Relaxed structures from a DFT study of W on Ga's site in GaN (P63mc)

They can include metastable forms and reference structures, such as a clean host or a free molecule. Learned potentials proposed many of the starting structures, and made any amorphous part.

A periodic cell (Ga77N78W, charge +1, net moment 2 μB), relaxed in HSE06:
156
Lattice="11.1438 -2.7574 5.1846 -1.592 -8.2721 10.3692 6.3679 -5.5148 -10.3692" pbc="T T T"
N 7.96 -6.437 -8.415
Ga 6.366 -7.356 -7.773
N 6.367 -7.35 -5.824
N 9.547 -7.354 -5.823
N 12.719 -7.358 -5.827
N 4.778 -4.595 -5.826
Ga 6.375 -9.187 -5.192
Ga 4.775 -6.435 -5.185
Ga 7.958 -6.434 -5.184
Ga 11.13 -6.434 -5.182
N 6.378 -9.184 -3.235
N 9.553 -9.19 -3.23
N 12.735 -9.191 -3.231
N 15.917 -9.194 -3.23
N 4.776 -6.434 -3.232
N 7.962 -6.43 -3.233
N 11.143 -6.434 -3.231
N 3.185 -3.681 -3.233
N 6.368 -3.677 -3.233
Ga 4.777 -10.072 -2.638
Ga 7.966 -10.108 -2.595
Ga 11.144 -10.111 -2.593
Ga 14.32 -10.114 -2.589
Ga 9.551 -7.352 -2.593
Ga 12.727 -7.356 -2.588
Ga 15.901 -7.363 -2.585
Ga 6.372 -7.342 -2.598
Ga 4.778 -4.596 -2.594
Ga 7.961 -4.593 -2.594
N 6.421 -12.898 -0.652
N 4.776 -10.051 -0.652
N 7.96 -10.111 -0.637
N 11.145 -10.11 -0.639
N 14.327 -10.108 -0.638
N 9.552 -7.352 -0.639
N 12.736 -7.353 -0.637
N 3.179 -7.336 -0.641
N 6.373 -7.339 -0.643
N 4.781 -4.597 -0.641
N 7.961 -4.592 -0.641
N 11.145 -4.598 -0.64
N 3.196 -1.849 -0.643
W 4.775 -11.95 -0.101
Ga 8.016 -11.939 0.013
Ga 11.156 -11.946 0
Ga 14.325 -11.944 -0.007
Ga 9.561 -9.186 0.001
Ga 12.735 -9.189 0
Ga 6.404 -9.149 0.013
Ga 4.778 -6.428 0.001
Ga 7.967 -6.425 -0.001
Ga 11.144 -6.435 0
Ga 14.327 -6.436 0
Ga 3.19 -3.687 0
Ga 6.37 -3.677 -0.002
Ga 9.553 -3.682 -0.009
Ga 1.612 -0.972 0.012
N 4.775 -11.95 1.93
N 9.549 -3.688 1.95
N 9.547 -14.705 1.952
N 7.963 -11.948 1.956
N 11.143 -11.947 1.955
N 14.319 -11.94 1.95
N 3.182 -9.189 1.955
N 6.37 -9.191 1.955
N 9.551 -9.192 1.954
N 12.732 -9.189 1.954
N 1.59 -6.434 1.957
N 4.776 -6.436 1.953
N 7.959 -6.438 1.953
N 11.142 -6.435 1.955
N 3.184 -3.678 1.952
N 6.367 -3.678 1.953
Ga 6.385 -12.878 2.6
Ga 9.557 -12.87 2.597
Ga 12.732 -12.864 2.591
Ga 4.776 -10.091 2.6
Ga 7.964 -10.108 2.6
Ga 11.143 -10.108 2.594
Ga 14.323 -10.099 2.588
Ga 9.551 -7.354 2.593
Ga 12.734 -7.352 2.591
Ga 3.183 -7.346 2.596
Ga 6.368 -7.348 2.597
Ga 1.592 -4.595 2.591
Ga 4.775 -4.597 2.592
Ga 7.952 -4.604 2.588
Ga 11.143 -4.601 2.589
Ga 3.187 -1.844 2.596
Ga 6.358 -1.842 2.587
N 14.273 -15.654 4.532
N 6.367 -12.866 4.544
N 9.551 -12.868 4.549
N 12.735 -12.867 4.549
N 1.595 -10.112 4.546
N 4.776 -10.113 4.544
N 7.96 -10.11 4.549
N 11.143 -10.108 4.548
N 3.186 -7.355 4.546
N 6.365 -7.358 4.548
N 9.551 -7.354 4.548
N 12.735 -7.348 4.546
N 1.594 -4.595 4.545
N 4.773 -4.598 4.545
N 7.947 -4.608 4.544
N 11.143 -4.593 4.548
Ga 12.678 -14.697 5.197
Ga 4.776 -11.95 5.186
Ga 7.96 -11.946 5.188
Ga 11.135 -11.942 5.188
Ga 14.292 -11.905 5.197
Ga 3.184 -9.192 5.184
Ga 6.369 -9.194 5.189
Ga 9.551 -9.191 5.189
Ga 12.727 -9.181 5.187
Ga 1.599 -6.431 5.177
Ga 4.776 -6.435 5.184
Ga 7.955 -6.446 5.188
Ga 11.141 -6.441 5.187
Ga 3.184 -3.677 5.185
Ga 6.359 -3.682 5.186
Ga 9.53 -3.728 5.197
N 12.731 -14.706 7.14
N 7.96 -11.946 7.141
N 11.144 -11.947 7.142
N 3.186 -9.193 7.137
N 6.369 -9.193 7.142
N 9.552 -9.191 7.145
N 1.604 -6.43 7.134
N 4.78 -6.433 7.137
N 7.962 -6.436 7.142
N 11.142 -6.434 7.141
Ga 0.034 -7.372 7.73
Ga 9.551 -12.868 7.776
Ga 12.732 -12.866 7.782
Ga 1.6 -10.12 7.771
Ga 4.778 -10.113 7.775
Ga 7.962 -10.11 7.781
Ga 11.142 -10.109 7.783
Ga 3.196 -7.355 7.772
Ga 6.369 -7.354 7.775
Ga 9.552 -7.355 7.782
N 4.777 -10.112 9.729
N 7.964 -10.108 9.744
N 11.143 -10.11 9.744
N 3.201 -7.357 9.727
N 6.372 -7.353 9.729
N 9.554 -7.354 9.744
Ga 11.144 -11.957 10.361
Ga 3.19 -9.195 10.369
Ga 6.363 -9.189 10.36
Ga 9.553 -9.191 10.375
N 11.146 -11.961 12.319
N 6.355 -9.187 12.319
N 9.552 -9.191 12.373
Ga 7.926 -10.129 12.915

A periodic cell (Ga77N78W, charge +2, net moment 1 μB), relaxed in HSE06:
156
Lattice="11.1438 -2.7574 5.1846 -1.592 -8.2721 10.3692 6.3679 -5.5148 -10.3692" pbc="T T T"
N 7.96 -6.439 -8.409
Ga 6.367 -7.362 -7.765
N 6.368 -7.351 -5.82
N 9.552 -7.354 -5.822
N 12.737 -7.356 -5.829
N 4.781 -4.593 -5.832
Ga 6.375 -9.189 -5.193
Ga 4.775 -6.435 -5.183
Ga 7.961 -6.437 -5.183
Ga 11.136 -6.433 -5.183
N 6.373 -9.187 -3.226
N 9.553 -9.191 -3.23
N 12.737 -9.19 -3.232
N 15.923 -9.188 -3.234
N 4.775 -6.433 -3.233
N 7.961 -6.431 -3.234
N 11.146 -6.434 -3.233
N 3.185 -3.681 -3.233
N 6.368 -3.677 -3.235
Ga 4.776 -10.082 -2.67
Ga 7.969 -10.106 -2.601
Ga 11.145 -10.111 -2.594
Ga 14.319 -10.115 -2.589
Ga 9.553 -7.351 -2.595
Ga 12.726 -7.357 -2.588
Ga 15.886 -7.372 -2.58
Ga 6.37 -7.339 -2.601
Ga 4.778 -4.595 -2.594
Ga 7.96 -4.594 -2.595
N 6.355 -12.899 -0.615
N 4.74 -10.108 -0.617
N 7.953 -10.115 -0.642
N 11.143 -10.112 -0.64
N 14.329 -10.107 -0.639
N 9.55 -7.353 -0.641
N 12.738 -7.353 -0.64
N 3.18 -7.341 -0.64
N 6.364 -7.349 -0.644
N 4.78 -4.598 -0.641
N 7.958 -4.596 -0.642
N 11.145 -4.599 -0.639
N 3.193 -1.847 -0.641
W 4.802 -11.935 -0.062
Ga 8.031 -11.927 0.015
Ga 11.154 -11.946 -0.002
Ga 14.323 -11.943 -0.01
Ga 9.566 -9.183 -0.001
Ga 12.735 -9.19 -0.001
Ga 6.423 -9.142 0.015
Ga 4.774 -6.426 0.004
Ga 7.967 -6.426 -0.002
Ga 11.144 -6.437 -0.002
Ga 14.325 -6.436 0.002
Ga 3.191 -3.692 0.001
Ga 6.369 -3.678 -0.003
Ga 9.552 -3.685 -0.013
Ga 1.604 -1.009 0.025
N 4.787 -11.942 1.881
N 7.967 -11.947 1.949
N 6.373 -9.187 1.949
N 9.552 -3.686 1.95
N 9.549 -14.706 1.954
N 11.143 -11.947 1.952
N 14.322 -11.943 1.958
N 3.18 -9.189 1.961
N 9.55 -9.192 1.95
N 12.732 -9.191 1.953
N 1.589 -6.434 1.957
N 4.775 -6.436 1.954
N 7.961 -6.435 1.951
N 11.143 -6.436 1.952
N 3.183 -3.679 1.953
N 6.367 -3.678 1.952
Ga 6.423 -12.892 2.613
Ga 9.567 -12.873 2.597
Ga 12.729 -12.864 2.587
Ga 4.783 -10.051 2.613
Ga 7.97 -10.104 2.603
Ga 11.143 -10.107 2.593
Ga 14.323 -10.096 2.588
Ga 9.552 -7.354 2.591
Ga 12.735 -7.353 2.59
Ga 3.181 -7.337 2.601
Ga 6.371 -7.337 2.598
Ga 1.592 -4.595 2.593
Ga 4.776 -4.596 2.593
Ga 7.953 -4.6 2.584
Ga 11.142 -4.607 2.586
Ga 3.195 -1.851 2.6
Ga 6.362 -1.844 2.584
N 14.351 -15.608 4.52
N 6.364 -12.865 4.538
N 9.547 -12.869 4.546
N 12.727 -12.867 4.546
N 1.593 -10.113 4.55
N 4.777 -10.114 4.538
N 7.959 -10.111 4.547
N 11.141 -10.108 4.547
N 3.187 -7.354 4.55
N 6.368 -7.354 4.546
N 9.548 -7.355 4.546
N 12.735 -7.348 4.545
N 1.594 -4.595 4.549
N 4.778 -4.595 4.545
N 7.958 -4.593 4.541
N 11.139 -4.6 4.546
Ga 12.678 -14.684 5.2
Ga 4.775 -11.949 5.189
Ga 7.96 -11.945 5.191
Ga 11.125 -11.939 5.189
Ga 14.256 -11.894 5.211
Ga 3.181 -9.191 5.186
Ga 6.372 -9.189 5.191
Ga 9.55 -9.191 5.19
Ga 12.724 -9.179 5.187
Ga 11.139 -6.452 5.187
Ga 1.599 -6.431 5.176
Ga 4.778 -6.432 5.186
Ga 7.958 -6.441 5.186
Ga 3.188 -3.678 5.185
Ga 6.362 -3.68 5.187
Ga 9.541 -3.735 5.199
N 12.74 -14.704 7.135
N 7.959 -11.949 7.14
N 11.144 -11.949 7.141
N 3.186 -9.194 7.137
N 6.368 -9.192 7.14
N 9.551 -9.191 7.145
N 1.599 -6.433 7.144
N 4.779 -6.433 7.138
N 7.962 -6.432 7.139
N 11.142 -6.433 7.141
Ga 0.024 -7.368 7.699
Ga 9.55 -12.869 7.776
Ga 12.727 -12.864 7.789
Ga 1.602 -10.121 7.771
Ga 4.778 -10.113 7.775
Ga 7.959 -10.111 7.778
Ga 11.142 -10.109 7.78
Ga 3.198 -7.359 7.768
Ga 6.369 -7.353 7.773
Ga 9.551 -7.354 7.779
N 4.775 -10.112 9.728
N 7.96 -10.111 9.74
N 11.146 -10.112 9.743
N 3.187 -7.361 9.726
N 6.369 -7.352 9.729
N 9.553 -7.351 9.742
Ga 11.142 -11.958 10.361
Ga 3.19 -9.2 10.371
Ga 6.362 -9.189 10.356
Ga 9.553 -9.191 10.351
N 11.145 -11.958 12.329
N 6.359 -9.186 12.319
N 9.556 -9.189 12.35
Ga 7.936 -10.124 12.883

A periodic cell (Ga77N78W, charge +3), relaxed in HSE06:
156
Lattice="11.1438 -2.7574 5.1846 -1.592 -8.2721 10.3692 6.3679 -5.5148 -10.3692" pbc="T T T"
N 7.959 -6.438 -8.419
Ga 6.368 -7.368 -7.761
N 6.37 -7.351 -5.821
N 9.551 -7.353 -5.826
N 12.738 -7.357 -5.829
N 4.783 -4.593 -5.836
Ga 6.378 -9.19 -5.198
Ga 4.777 -6.441 -5.18
Ga 7.961 -6.44 -5.178
Ga 11.131 -6.433 -5.182
N 6.374 -9.188 -3.225
N 9.554 -9.189 -3.233
N 12.737 -9.19 -3.232
N 15.921 -9.196 -3.234
N 4.776 -6.432 -3.233
N 7.96 -6.432 -3.233
N 11.143 -6.433 -3.234
N 3.186 -3.679 -3.233
N 6.368 -3.677 -3.238
Ga 4.777 -10.09 -2.707
Ga 7.973 -10.103 -2.605
Ga 11.143 -10.112 -2.595
Ga 14.308 -10.126 -2.585
Ga 9.551 -7.351 -2.595
Ga 12.712 -7.361 -2.584
Ga 15.835 -7.402 -2.561
Ga 6.37 -7.339 -2.602
Ga 4.779 -4.594 -2.595
Ga 7.959 -4.594 -2.594
N 6.313 -12.836 -0.616
N 4.776 -10.176 -0.617
N 7.963 -10.109 -0.643
N 11.146 -10.111 -0.641
N 14.33 -10.107 -0.638
N 3.191 -7.352 -0.644
N 6.364 -7.354 -0.645
N 9.551 -7.351 -0.642
N 12.739 -7.353 -0.639
N 4.78 -4.597 -0.643
N 7.957 -4.596 -0.641
N 11.144 -4.598 -0.638
N 3.188 -1.834 -0.645
W 4.776 -11.95 -0.029
Ga 8.05 -11.906 0.024
Ga 11.155 -11.944 -0.004
Ga 14.321 -11.944 -0.015
Ga 9.577 -9.177 0
Ga 12.736 -9.19 0
Ga 6.451 -9.135 0.025
Ga 4.778 -6.424 0.004
Ga 7.969 -6.424 -0.003
Ga 11.145 -6.436 -0.002
Ga 14.322 -6.433 0.006
Ga 3.192 -3.69 -0.002
Ga 6.368 -3.677 -0.003
Ga 9.55 -3.687 -0.017
Ga 1.601 -1.019 0.024
N 4.776 -11.949 1.835
N 7.962 -6.436 1.95
N 3.184 -3.679 1.949
N 9.55 -14.705 1.953
N 7.963 -11.945 1.951
N 11.143 -11.946 1.95
N 14.323 -11.945 1.959
N 3.18 -9.191 1.951
N 6.373 -9.192 1.95
N 9.55 -9.193 1.951
N 12.735 -9.192 1.953
N 1.591 -6.434 1.952
N 4.777 -6.437 1.953
N 11.144 -6.437 1.952
N 6.367 -3.678 1.952
N 9.552 -3.683 1.959
Ga 6.453 -12.916 2.624
Ga 9.572 -12.875 2.599
Ga 12.727 -12.861 2.581
Ga 7.975 -10.102 2.612
Ga 11.145 -10.105 2.592
Ga 14.326 -10.095 2.583
Ga 4.777 -10.013 2.624
Ga 9.554 -7.354 2.592
Ga 12.737 -7.354 2.587
Ga 3.181 -7.329 2.6
Ga 6.373 -7.331 2.6
Ga 1.594 -4.596 2.591
Ga 4.776 -4.596 2.592
Ga 7.95 -4.602 2.583
Ga 11.144 -4.61 2.58
Ga 3.201 -1.856 2.598
Ga 6.36 -1.847 2.583
N 6.363 -12.864 4.534
N 9.549 -12.868 4.545
N 12.732 -12.865 4.542
N 1.595 -10.113 4.549
N 4.777 -10.117 4.534
N 11.145 -10.107 4.546
N 3.188 -7.356 4.546
N 6.367 -7.356 4.545
N 9.55 -7.353 4.545
N 12.741 -7.351 4.542
N 1.596 -4.595 4.546
N 4.778 -4.596 4.544
N 7.957 -4.592 4.541
N 11.145 -4.598 4.543
N 14.382 -15.593 4.568
N 7.96 -10.111 4.55
Ga 12.645 -14.664 5.21
Ga 4.776 -11.949 5.19
Ga 7.963 -11.943 5.194
Ga 11.12 -11.932 5.189
Ga 14.247 -11.891 5.21
Ga 3.18 -9.189 5.19
Ga 6.375 -9.189 5.194
Ga 9.553 -9.189 5.191
Ga 12.729 -9.182 5.184
Ga 11.144 -6.462 5.186
Ga 1.602 -6.43 5.17
Ga 4.778 -6.432 5.186
Ga 7.956 -6.447 5.186
Ga 9.543 -3.776 5.209
Ga 3.189 -3.678 5.183
Ga 6.359 -3.683 5.189
N 12.733 -14.703 7.135
N 7.958 -11.95 7.139
N 11.145 -11.95 7.139
N 3.186 -9.193 7.137
N 6.366 -9.194 7.139
N 9.552 -9.192 7.146
N 1.598 -6.432 7.144
N 4.777 -6.433 7.138
N 7.961 -6.436 7.138
N 11.144 -6.432 7.138
Ga 0.019 -7.364 7.662
Ga 9.548 -12.869 7.776
Ga 12.723 -12.861 7.794
Ga 1.604 -10.119 7.767
Ga 4.778 -10.114 7.776
Ga 7.958 -10.112 7.775
Ga 11.144 -10.109 7.777
Ga 3.198 -7.359 7.767
Ga 6.366 -7.356 7.772
Ga 9.551 -7.354 7.776
N 4.773 -10.111 9.73
N 7.956 -10.113 9.739
N 11.149 -10.113 9.74
N 3.181 -7.358 9.725
N 6.367 -7.353 9.73
N 9.553 -7.349 9.74
Ga 9.552 -9.192 10.328
Ga 11.142 -11.958 10.356
Ga 3.191 -9.196 10.372
Ga 6.359 -9.189 10.352
N 11.145 -11.956 12.329
N 6.363 -9.188 12.328
N 9.552 -9.192 12.331
Ga 7.942 -10.121 12.846

A periodic cell (Ga77N78W, charge +2, net moment 1 μB), relaxed in HSE06:
156
Lattice="11.1438 -2.7574 5.1846 -1.592 -8.2721 10.3692 6.3679 -5.5148 -10.3692" pbc="T T T"
N 7.956 -6.432 -8.416
Ga 6.368 -7.362 -7.765
N 6.37 -7.351 -5.819
N 9.552 -7.353 -5.825
N 12.737 -7.36 -5.83
N 4.781 -4.594 -5.832
Ga 6.376 -9.189 -5.192
Ga 4.777 -6.437 -5.183
Ga 7.962 -6.436 -5.183
Ga 11.135 -6.435 -5.184
N 6.373 -9.187 -3.224
N 9.553 -9.19 -3.232
N 12.737 -9.192 -3.231
N 15.92 -9.193 -3.225
N 4.777 -6.433 -3.233
N 7.962 -6.431 -3.234
N 11.144 -6.434 -3.235
N 3.185 -3.681 -3.234
N 6.368 -3.677 -3.235
Ga 4.777 -10.084 -2.67
Ga 7.97 -10.107 -2.6
Ga 11.144 -10.112 -2.595
Ga 14.317 -10.12 -2.585
Ga 9.552 -7.352 -2.595
Ga 12.721 -7.36 -2.588
Ga 15.87 -7.373 -2.575
Ga 6.372 -7.339 -2.598
Ga 4.778 -4.594 -2.594
Ga 7.96 -4.594 -2.594
N 6.336 -12.875 -0.658
N 4.792 -10.101 -0.603
N 7.963 -10.113 -0.641
N 11.146 -10.112 -0.641
N 14.329 -10.109 -0.636
N 9.552 -7.353 -0.641
N 12.738 -7.354 -0.641
N 3.187 -7.343 -0.642
N 6.371 -7.342 -0.642
N 4.779 -4.595 -0.642
N 7.96 -4.593 -0.641
N 11.144 -4.599 -0.64
N 3.188 -1.84 -0.645
W 4.763 -11.93 -0.061
Ga 8.016 -11.928 0.012
Ga 11.149 -11.946 -0.004
Ga 14.322 -11.945 -0.009
Ga 9.57 -9.184 0
Ga 12.736 -9.19 0
Ga 6.437 -9.136 0.022
Ga 4.78 -6.423 0.004
Ga 7.971 -6.423 -0.001
Ga 11.145 -6.437 -0.002
Ga 14.325 -6.435 0.002
Ga 3.189 -3.686 -0.001
Ga 6.369 -3.677 -0.003
Ga 9.553 -3.684 -0.012
Ga 1.602 -0.988 0.017
N 4.77 -11.94 1.881
N 7.958 -11.947 1.947
N 9.548 -14.706 1.952
N 11.141 -11.948 1.951
N 14.323 -11.944 1.96
N 3.178 -9.186 1.952
N 6.373 -9.188 1.957
N 9.551 -9.194 1.952
N 12.734 -9.192 1.953
N 1.589 -6.433 1.955
N 4.777 -6.435 1.954
N 7.962 -6.436 1.952
N 11.143 -6.437 1.952
N 3.183 -3.676 1.951
N 6.368 -3.679 1.952
N 9.551 -3.686 1.955
Ga 6.407 -12.885 2.606
Ga 9.56 -12.873 2.594
Ga 12.728 -12.864 2.583
Ga 7.97 -10.105 2.605
Ga 11.144 -10.108 2.592
Ga 14.326 -10.096 2.586
Ga 4.774 -10.046 2.614
Ga 9.553 -7.355 2.593
Ga 12.736 -7.354 2.589
Ga 3.181 -7.335 2.598
Ga 6.371 -7.337 2.6
Ga 1.592 -4.594 2.592
Ga 4.775 -4.594 2.592
Ga 7.953 -4.603 2.587
Ga 11.145 -4.608 2.586
Ga 3.19 -1.846 2.596
Ga 6.358 -1.845 2.583
N 14.353 -15.653 4.547
N 6.365 -12.865 4.537
N 9.551 -12.87 4.544
N 12.739 -12.871 4.543
N 1.595 -10.114 4.544
N 4.777 -10.116 4.538
N 7.961 -10.113 4.549
N 11.146 -10.111 4.546
N 3.187 -7.355 4.546
N 6.366 -7.357 4.548
N 9.551 -7.357 4.547
N 12.738 -7.352 4.544
N 1.594 -4.594 4.547
N 4.776 -4.597 4.545
N 7.954 -4.604 4.544
N 11.146 -4.604 4.546
Ga 12.671 -14.686 5.197
Ga 4.777 -11.95 5.189
Ga 7.961 -11.947 5.19
Ga 11.129 -11.941 5.187
Ga 14.268 -11.895 5.202
Ga 3.181 -9.191 5.186
Ga 6.373 -9.193 5.19
Ga 9.553 -9.193 5.19
Ga 12.729 -9.182 5.186
Ga 11.144 -6.454 5.187
Ga 1.6 -6.431 5.173
Ga 4.777 -6.434 5.185
Ga 7.957 -6.449 5.188
Ga 9.541 -3.759 5.208
Ga 3.187 -3.677 5.184
Ga 6.362 -3.686 5.188
N 12.732 -14.705 7.13
N 7.96 -11.949 7.139
N 11.144 -11.949 7.138
N 3.185 -9.194 7.135
N 6.367 -9.194 7.14
N 9.552 -9.192 7.145
N 1.6 -6.431 7.136
N 4.778 -6.434 7.138
N 7.961 -6.436 7.142
N 11.142 -6.433 7.141
Ga 0.024 -7.368 7.698
Ga 9.549 -12.87 7.774
Ga 12.726 -12.863 7.785
Ga 1.6 -10.119 7.768
Ga 4.777 -10.113 7.775
Ga 7.96 -10.112 7.777
Ga 11.143 -10.11 7.778
Ga 3.194 -7.358 7.766
Ga 6.368 -7.355 7.774
Ga 9.552 -7.355 7.779
N 4.774 -10.111 9.729
N 7.96 -10.111 9.74
N 11.145 -10.112 9.741
N 3.18 -7.358 9.724
N 6.367 -7.353 9.731
N 9.553 -7.351 9.743
Ga 11.143 -11.958 10.357
Ga 3.187 -9.197 10.369
Ga 6.361 -9.19 10.356
Ga 9.552 -9.191 10.351
N 11.145 -11.96 12.32
N 6.36 -9.189 12.323
N 9.55 -9.189 12.349
Ga 7.936 -10.126 12.882
